Relaxed structures: Pnma CoB(001) on Pnma GdGaO3(110)

3 cells of CoB(001) on 1 of GdGaO3(110), with [100] along [001]; the film is strained by +3.5% and +2.8% in the plane and −1.9% along its normal. The learned potential PET-MAD placed the film on the substrate, for up to three pairs of terminations. DFT then relaxed up to 6 Å on each side of the interface, with the rest of the substrate held and the rest of the film rigid, and the same atoms of each slab alone.

The interface (36 B, 36 Co, 18 Ga, 18 Gd and 54 O atoms), relaxed in r2SCAN+rVV10:
162
Lattice="5.2852 0 0 0 9.3806 0 0 0 44.8" pbc="T T F"
O 2.097 7.198 6.502
O 4.514 8.827 6.912
O 4.216 4.754 7.047
Gd 0.09 6.828 6.98
Ga 2.875 8.293 7.703
Ga 0.12 3.78 7.986
O 1.423 2.53 8.178
Gd 0.028 0.68 8.547
O 0.81 5.397 8.716
O 3.771 7.034 8.914
O 1.086 8.097 8.923
O 3.115 0.43 8.958
Gd 2.935 5.002 8.985
O 4.212 2.975 9.272
Ga 2.557 2.049 9.877
Ga 0.093 6.745 9.995
O 0.994 1.092 10.598
O 2.062 3.701 10.8
Gd 2.557 8.487 10.775
O 4.283 5.367 11.01
O 1.614 6.453 11.158
O 4.726 8.142 11.23
Gd 5.18 3.312 11.361
O 3.646 1.384 11.507
Ga 0 0.394 12.151
Ga 2.643 5.084 12.151
O 1.595 8.806 12.813
Gd 0.088 6.82 12.986
O 0.527 2.022 13.133
O 3.69 3.79 13.26
O 1.048 4.75 13.275
O 3.17 6.517 13.402
Gd 2.731 1.72 13.549
O 4.238 9.114 13.722
Ga 0 3.455 14.384
Ga 2.643 8.146 14.384
O 1.048 7.177 15.046
Gd 2.554 5.191 15.22
O 2.115 0.393 15.367
O 4.238 2.161 15.493
O 1.595 3.121 15.508
O 4.758 4.888 15.635
Gd 5.197 0.09 15.782
O 3.69 7.485 15.956
Ga 2.643 1.826 16.617
Ga 0 6.516 16.617
O 1.595 5.548 17.279
Gd 0.088 3.562 17.453
O 0.527 8.145 17.6
O 3.69 0.531 17.727
O 1.048 1.492 17.741
O 3.17 3.259 17.868
Gd 2.731 7.842 18.015
O 4.238 5.855 18.189
Ga 0 0.197 18.85
Ga 2.643 4.887 18.85
O 1.048 3.919 19.512
Gd 2.554 1.933 19.686
O 2.115 6.516 19.833
O 4.238 8.283 19.96
O 1.595 9.243 19.974
O 4.758 1.63 20.101
Gd 5.197 6.213 20.248
O 3.69 4.226 20.422
Ga 5.276 3.268 21.073
Ga 2.653 7.944 21.139
O 1.606 2.345 21.677
Gd 0.084 0.309 21.951
O 0.499 4.891 22.102
O 3.727 6.59 22.063
O 1.042 7.655 22.222
Gd 2.72 4.618 22.439
O 3.198 9.356 22.449
O 4.276 2.53 22.706
Ga 2.599 1.689 23.171
Ga 5.258 6.413 23.253
O 1.141 0.792 23.955
O 2.095 3.238 24.212
O 1.585 6.104 24.409
O 4.475 7.493 24.547
Gd 2.426 8.328 24.513
O 4.189 4.769 24.61
Gd 5.246 2.674 24.814
O 3.927 0.874 25.418
Ga 2.479 4.717 25.374
Gd 5.242 6.241 26.219
O 0.979 4.202 26.374
O 0.933 8.3 26.409
O 2.987 6.066 26.796
Ga 4.906 0.276 26.864
B 3.168 5.987 28.149
Co 1.463 4.101 28.197
Co 1.532 7.953 28.182
Co 1.558 1.314 28.313
B 3.035 2.882 28.348
B 3.112 9.114 28.352
Co 4.095 1.332 28.999
B 0.324 2.853 29.12
Co 4.074 4.413 29.138
B 0.317 5.997 29.071
Co 4.142 7.567 29.127
B 0.4 9.165 29.193
Co 2.19 6.028 29.936
B 0.664 4.444 30.033
B 0.699 7.562 30.04
B 0.678 1.327 30.105
Co 2.228 2.877 30.153
Co 2.298 9.137 30.156
B 3.368 1.32 31.044
Co 4.895 2.863 31.026
B 3.354 4.456 31.013
Co 4.887 6.007 31.012
B 3.371 7.556 31.015
Co 4.902 9.152 31.035
Co 1.496 4.478 31.949
B 3.023 6.009 31.933
Co 1.506 1.314 31.984
B 3.047 2.889 31.986
Co 1.506 7.54 31.953
B 3.059 9.127 31.997
Co 4.156 1.323 32.917
B 0.396 2.88 32.915
Co 4.156 4.449 32.917
B 0.396 6.007 32.915
Co 4.156 7.576 32.917
B 0.396 9.134 32.915
B 0.733 1.317 33.859
Co 2.257 2.874 33.855
B 0.733 4.443 33.859
Co 2.257 6.001 33.855
B 0.733 7.57 33.859
Co 2.257 9.128 33.855
B 3.375 1.315 34.8
Co 4.912 2.88 34.811
B 3.375 4.442 34.8
Co 4.912 6.007 34.811
B 3.375 7.569 34.8
Co 4.912 9.133 34.811
Co 1.514 1.315 35.739
B 3.038 2.878 35.741
Co 1.514 4.442 35.739
B 3.038 6.005 35.741
Co 1.514 7.569 35.739
B 3.038 9.132 35.741
Co 4.192 1.314 36.633
Co 4.192 4.441 36.633
Co 4.192 7.568 36.633
B 0.429 2.879 36.737
B 0.429 6.006 36.737
B 0.429 9.133 36.737
B 0.749 1.315 37.674
Co 2.287 2.881 37.69
B 0.749 4.442 37.674
Co 2.287 6.008 37.69
B 0.749 7.569 37.674
Co 2.287 9.135 37.69
B 3.359 1.315 38.401
B 3.359 4.441 38.401
B 3.359 7.568 38.401
Co 4.716 2.875 38.452
Co 4.716 6.002 38.452
Co 4.716 9.129 38.452

The strained slab of Pnma CoB(001) alone (36 B and 36 Co atoms), relaxed in r2SCAN+rVV10:
72
Lattice="5.2852 0 0 0 9.3806 0 0 0 24" pbc="T T F"
Co 1.683 1.463 6.935
Co 1.683 4.59 6.935
Co 1.683 7.717 6.935
B 3.093 3.027 7
B 3.093 6.154 7
B 3.093 9.281 7
Co 4.109 1.464 7.708
B 0.383 3.027 7.682
Co 4.109 4.591 7.708
B 0.383 6.154 7.682
Co 4.109 7.718 7.708
B 0.383 9.281 7.682
B 0.699 1.463 8.652
B 0.699 4.59 8.652
B 0.699 7.717 8.652
Co 2.235 3.026 8.757
Co 2.235 6.153 8.757
Co 2.235 9.28 8.757
B 3.391 1.464 9.638
Co 4.921 3.028 9.619
B 3.391 4.59 9.638
Co 4.921 6.155 9.619
B 3.391 7.717 9.638
Co 4.921 9.282 9.619
Co 1.522 1.461 10.589
B 3.064 3.027 10.592
Co 1.522 4.588 10.589
B 3.064 6.154 10.592
Co 1.522 7.715 10.589
B 3.064 9.281 10.592
Co 4.176 1.468 11.531
B 0.415 3.026 11.529
Co 4.176 4.595 11.531
B 0.415 6.153 11.529
Co 4.176 7.722 11.531
B 0.415 9.28 11.529
B 0.752 1.462 12.473
Co 2.277 3.02 12.468
B 0.752 4.589 12.473
Co 2.277 6.147 12.468
B 0.752 7.716 12.473
Co 2.277 9.274 12.468
B 3.394 1.461 13.413
Co 4.931 3.026 13.424
B 3.394 4.588 13.413
Co 4.931 6.152 13.424
B 3.394 7.715 13.413
Co 4.931 9.279 13.424
Co 1.534 1.46 14.352
B 3.057 3.024 14.354
Co 1.534 4.587 14.352
B 3.057 6.151 14.354
Co 1.534 7.714 14.352
B 3.057 9.277 14.354
Co 4.211 1.46 15.247
Co 4.211 4.587 15.247
Co 4.211 7.713 15.247
B 0.449 3.025 15.35
B 0.449 6.152 15.35
B 0.449 9.278 15.35
B 0.768 1.461 16.287
Co 2.307 3.027 16.303
B 0.768 4.588 16.287
Co 2.307 6.154 16.303
B 0.768 7.714 16.287
Co 2.307 9.281 16.303
B 3.378 1.46 17.014
B 3.378 4.587 17.014
B 3.378 7.714 17.014
Co 4.735 3.021 17.066
Co 4.735 6.147 17.066
Co 4.735 9.274 17.066

The interface (36 B, 36 Co, 18 Ga, 18 Gd and 54 O atoms), relaxed in r2SCAN+rVV10:
162
Lattice="5.2852 0 0 0 9.3806 0 0 0 44.8" pbc="T T F"
O 2.019 0.133 6.683
Gd 2.747 2.219 6.654
O 4.972 2.167 6.766
O 3.376 4.313 7.112
Ga 5.038 3.759 7.819
Ga 2.596 8.356 7.929
O 1.678 2.618 8.473
Gd 0.223 0.817 8.557
O 0.527 5.256 8.592
O 3.527 7.03 8.809
O 1.016 8.112 8.941
O 3.358 0.386 9.028
Gd 2.635 4.947 9.097
O 4.307 2.938 9.4
Ga 5.236 6.724 9.791
Ga 2.699 2.007 10.043
O 1.095 1.026 10.625
Gd 2.546 8.398 10.837
O 2.097 3.65 10.942
O 4.226 5.411 10.995
O 1.555 6.37 11.05
O 4.723 8.11 11.213
Gd 5.212 3.391 11.388
O 3.701 1.383 11.576
Ga 0 0.394 12.158
Ga 2.643 5.084 12.158
O 1.595 8.806 12.819
Gd 0.088 6.82 12.993
O 0.527 2.022 13.14
O 3.69 3.79 13.267
O 1.048 4.75 13.282
O 3.17 6.517 13.408
Gd 2.731 1.72 13.555
O 4.238 9.114 13.729
Ga 0 3.455 14.391
Ga 2.643 8.146 14.391
O 1.048 7.177 15.053
Gd 2.554 5.191 15.226
O 2.115 0.393 15.373
O 4.238 2.161 15.5
O 1.595 3.121 15.515
O 4.758 4.888 15.642
Gd 5.197 0.09 15.789
O 3.69 7.485 15.962
Ga 2.643 1.826 16.624
Ga 0 6.516 16.624
O 1.595 5.548 17.286
Gd 0.088 3.562 17.46
O 0.527 8.145 17.607
O 3.69 0.531 17.733
O 1.048 1.492 17.748
O 3.17 3.259 17.875
Gd 2.731 7.842 18.022
O 4.238 5.855 18.195
Ga 0 0.197 18.857
Ga 2.643 4.887 18.857
O 1.048 3.919 19.519
Gd 2.554 1.933 19.693
O 2.115 6.516 19.84
O 4.238 8.283 19.966
O 1.595 9.243 19.981
O 4.758 1.63 20.108
Gd 5.197 6.213 20.255
O 3.69 4.226 20.429
Ga 5.271 3.275 21.069
Ga 2.642 7.919 21.079
O 1.582 2.328 21.761
Gd 0.098 0.245 21.89
O 0.477 4.836 22.16
O 3.707 6.66 22.198
O 1.054 7.577 22.187
O 3.185 9.365 22.241
O 4.201 2.631 22.625
Gd 2.719 4.622 22.551
Ga 2.696 1.599 23.166
Ga 5.263 6.318 23.474
O 1.202 0.639 23.867
Gd 2.586 7.999 24.11
O 1.662 5.921 24.322
O 2.207 3.17 24.547
O 4.109 5.078 24.452
O 4.755 7.82 24.526
Gd 5.222 3.113 24.58
O 3.859 0.912 24.656
Ga 0.146 9.352 25.317
Ga 2.581 4.925 25.741
O 0.469 1.66 26.25
O 1.692 8.646 26.174
Gd 2.645 1.546 26.32
O 4.025 3.534 26.569
B 4.216 3.456 27.915
Co 1.105 5.217 27.921
B 4.877 6.615 28.049
Co 0.983 8.149 27.95
Co 0.504 1.649 28.13
B 4.365 0.327 28.336
B 2.111 6.629 28.831
B 2.041 0.359 28.927
B 2.005 3.523 28.861
Co 3.678 5.222 28.868
Co 3.68 8.014 28.895
Co 3.424 1.943 29.025
B 1.582 1.929 29.825
Co 0.101 3.498 29.753
B 1.763 5.054 29.815
B 1.767 8.168 29.847
Co 0.289 6.619 29.89
Co 0.158 0.275 29.975
Co 2.8 0.327 30.828
B 4.32 1.933 30.831
Co 2.792 3.524 30.796
B 4.33 5.068 30.777
Co 2.778 6.604 30.829
B 4.32 8.126 30.834
Co 0.885 1.938 31.742
B 4.658 3.497 31.724
Co 0.896 5.013 31.737
B 4.639 0.337 31.791
B 4.656 6.588 31.752
Co 0.902 8.151 31.777
B 2.009 0.348 32.704
Co 3.534 1.917 32.706
B 2.009 3.475 32.704
Co 3.534 5.044 32.706
B 2.009 6.601 32.704
Co 3.534 8.171 32.706
Co 0.148 0.342 33.644
B 1.673 1.911 33.648
Co 0.148 3.469 33.644
B 1.673 5.038 33.648
Co 0.148 6.595 33.644
B 1.673 8.165 33.648
Co 2.779 0.347 34.6
B 4.316 1.91 34.589
Co 2.779 3.474 34.6
B 4.316 5.037 34.589
Co 2.779 6.601 34.6
B 4.316 8.163 34.589
B 4.653 0.346 35.53
Co 0.891 1.909 35.528
B 4.653 3.472 35.53
Co 0.891 5.036 35.528
B 4.653 6.599 35.53
Co 0.891 8.163 35.528
Co 3.499 1.908 36.422
Co 3.499 5.035 36.422
Co 3.499 8.162 36.422
B 1.976 0.347 36.526
B 1.976 3.473 36.526
B 1.976 6.6 36.526
Co 0.118 0.349 37.478
B 1.657 1.909 37.463
Co 0.118 3.476 37.478
B 1.657 5.036 37.463
Co 0.118 6.603 37.478
B 1.657 8.163 37.463
Co 2.975 0.343 38.241
B 4.332 1.909 38.19
Co 2.975 3.469 38.241
B 4.332 5.036 38.19
Co 2.975 6.596 38.241
B 4.332 8.163 38.19

The interface (36 B, 36 Co, 18 Ga, 18 Gd and 54 O atoms), relaxed in r2SCAN+rVV10:
162
Lattice="5.2852 0 0 0 9.3806 0 0 0 44.8" pbc="T T F"
O 2.097 7.198 6.579
O 4.514 8.827 6.988
O 4.216 4.754 7.123
Gd 0.09 6.828 7.056
Ga 2.875 8.293 7.779
Ga 0.12 3.78 8.062
O 1.423 2.53 8.255
Gd 0.028 0.68 8.623
O 0.81 5.397 8.792
O 3.115 0.43 9.035
O 3.771 7.034 8.99
O 1.086 8.097 9
Gd 2.935 5.002 9.061
O 4.212 2.975 9.348
Ga 2.557 2.049 9.954
Ga 0.093 6.745 10.072
O 0.994 1.092 10.674
O 2.062 3.701 10.876
Gd 2.557 8.487 10.851
O 4.283 5.367 11.087
O 1.614 6.453 11.234
O 4.726 8.142 11.306
Gd 5.18 3.312 11.438
O 3.646 1.384 11.583
Ga 0 0.394 12.227
Ga 2.643 5.084 12.227
O 1.595 8.806 12.889
Gd 0.088 6.82 13.063
O 0.527 2.022 13.21
O 3.69 3.79 13.336
O 1.048 4.75 13.351
O 3.17 6.517 13.478
Gd 2.731 1.72 13.625
O 4.238 9.114 13.799
Ga 0 3.455 14.46
Ga 2.643 8.146 14.46
O 1.048 7.177 15.122
Gd 2.554 5.191 15.296
O 2.115 0.393 15.443
O 4.238 2.161 15.57
O 1.595 3.121 15.584
O 4.758 4.888 15.711
Gd 5.197 0.09 15.858
O 3.69 7.485 16.032
Ga 2.643 1.826 16.694
Ga 0 6.516 16.694
O 1.595 5.548 17.355
Gd 0.088 3.562 17.529
O 0.527 8.145 17.676
O 3.69 0.531 17.803
O 1.048 1.492 17.817
O 3.17 3.259 17.944
Gd 2.731 7.842 18.091
O 4.238 5.855 18.265
Ga 0 0.197 18.927
Ga 2.643 4.887 18.927
O 1.048 3.919 19.588
Gd 2.554 1.933 19.762
O 2.115 6.516 19.909
O 4.238 8.283 20.036
O 1.595 9.243 20.051
O 4.758 1.63 20.177
Gd 5.197 6.213 20.324
O 3.69 4.226 20.498
Ga 0.008 3.253 21.158
Ga 2.642 7.959 21.172
O 1.618 2.289 21.836
Gd 0.107 0.341 22.03
O 0.498 4.882 22.12
O 3.678 6.635 22.243
O 1.024 7.652 22.273
Gd 2.709 4.552 22.496
O 3.173 9.373 22.458
O 4.292 2.57 22.747
Ga 5.242 6.353 23.336
Ga 2.723 1.6 23.467
O 1.11 0.696 24.177
O 2.16 3.22 24.341
O 1.577 5.988 24.311
Gd 2.5 8.069 24.311
O 4.21 4.928 24.511
O 4.667 7.748 24.644
Gd 5.25 2.866 24.836
O 3.849 1.023 25.055
Ga 2.505 4.75 25.425
Ga 0 0.001 25.749
Gd 0.009 6.287 26.347
O 1.319 8.127 26.266
O 0.943 4.305 26.38
O 3.03 6.154 26.569
B 2.973 6.303 27.973
Co 1.603 1.538 28.237
Co 1.442 4.283 28.205
Co 1.62 8.112 28.161
B 3.011 0.033 28.277
B 2.941 3.077 28.257
B 3.533 7.798 28.811
Co 4.87 0.064 28.932
B 3.473 1.568 28.909
Co 4.764 3.136 29.046
B 3.32 4.676 28.963
Co 4.739 6.177 29.096
Co 2.111 6.23 29.88
B 0.658 7.805 29.942
B 0.655 1.56 30
B 0.653 4.676 30.013
Co 2.094 3.077 30.116
Co 2.067 9.373 30.105
Co 4.077 1.533 30.923
Co 4.046 4.659 30.94
B 0.295 6.238 30.927
Co 4.078 7.836 30.881
B 0.236 9.364 30.931
B 0.25 3.109 30.963
B 2.934 6.236 31.848
Co 1.411 1.536 31.922
B 2.94 3.108 31.908
Co 1.419 4.699 31.899
Co 1.428 7.765 31.877
B 2.938 9.354 31.897
B 3.266 1.54 32.825
Co 4.793 3.109 32.822
B 3.266 4.667 32.825
Co 4.793 6.236 32.822
B 3.266 7.794 32.825
Co 4.793 9.363 32.822
B 0.624 1.539 33.783
Co 2.149 3.108 33.786
B 0.624 4.666 33.783
Co 2.149 6.235 33.786
B 0.624 7.793 33.783
Co 2.149 9.362 33.786
Co 4.055 1.543 34.681
B 0.287 3.104 34.711
Co 4.055 4.67 34.681
B 0.287 6.231 34.711
Co 4.055 7.796 34.681
B 0.287 9.358 34.711
Co 1.435 1.542 35.688
B 2.885 3.107 35.662
Co 1.435 4.668 35.688
B 2.885 6.234 35.662
Co 1.435 7.795 35.688
B 2.885 9.361 35.662
Co 4.714 3.106 36.515
Co 4.714 6.232 36.515
Co 4.714 9.359 36.515
B 3.317 1.543 36.615
B 3.317 4.67 36.615
B 3.317 7.797 36.615
Co 2.187 3.104 37.564
Co 2.187 6.231 37.564
Co 2.187 9.358 37.564
B 0.877 1.542 37.799
B 0.877 4.668 37.799
B 0.877 7.795 37.799
B 0.275 3.106 38.335
B 0.275 6.233 38.335
B 0.275 9.359 38.335
Co 4.294 1.541 38.361
Co 4.294 4.668 38.361
Co 4.294 7.795 38.361

The strained slab of Pnma CoB(001) alone (36 B and 36 Co atoms), relaxed in r2SCAN+rVV10:
72
Lattice="5.2852 0 0 0 9.3806 0 0 0 24" pbc="T T F"
Co 1.927 1.477 6.957
B 3.217 3.041 6.981
Co 1.927 4.604 6.957
B 3.217 6.167 6.981
Co 1.927 7.731 6.957
B 3.217 9.294 6.981
B 3.832 1.477 7.438
B 3.832 4.604 7.438
B 3.832 7.731 7.438
Co 5.126 3.041 7.701
Co 5.126 6.167 7.701
Co 5.126 9.294 7.701
B 0.893 1.477 8.69
B 0.893 4.604 8.69
B 0.893 7.731 8.69
Co 2.237 3.041 8.778
Co 2.237 6.167 8.778
Co 2.237 9.294 8.778
Co 4.27 1.478 9.586
B 0.421 3.041 9.648
Co 4.27 4.604 9.586
B 0.421 6.168 9.648
Co 4.27 7.731 9.586
B 0.421 9.294 9.648
Co 1.613 1.478 10.613
B 3.126 3.039 10.583
Co 1.613 4.604 10.613
B 3.126 6.166 10.583
Co 1.613 7.731 10.613
B 3.126 9.293 10.583
B 3.456 1.474 11.523
Co 4.983 3.043 11.519
B 3.456 4.601 11.523
Co 4.983 6.17 11.519
B 3.456 7.728 11.523
Co 4.983 9.297 11.519
B 0.814 1.473 12.481
Co 2.339 3.042 12.483
B 0.814 4.6 12.481
Co 2.339 6.169 12.483
B 0.814 7.727 12.481
Co 2.339 9.296 12.483
Co 4.245 1.477 13.378
B 0.477 3.038 13.408
Co 4.245 4.604 13.378
B 0.477 6.165 13.408
Co 4.245 7.731 13.378
B 0.477 9.292 13.408
Co 1.625 1.476 14.386
B 3.075 3.041 14.359
Co 1.625 4.602 14.386
B 3.075 6.168 14.359
Co 1.625 7.729 14.386
B 3.075 9.295 14.359
Co 4.904 3.04 15.213
Co 4.904 6.167 15.213
Co 4.904 9.293 15.213
B 3.507 1.477 15.312
B 3.507 4.604 15.312
B 3.507 7.731 15.312
Co 2.377 3.038 16.261
Co 2.377 6.165 16.261
Co 2.377 9.292 16.261
B 1.068 1.476 16.496
B 1.068 4.603 16.496
B 1.068 7.729 16.496
B 0.465 3.04 17.032
B 0.465 6.167 17.032
B 0.465 9.293 17.032
Co 4.485 1.475 17.059
Co 4.485 4.602 17.059
Co 4.485 7.729 17.059
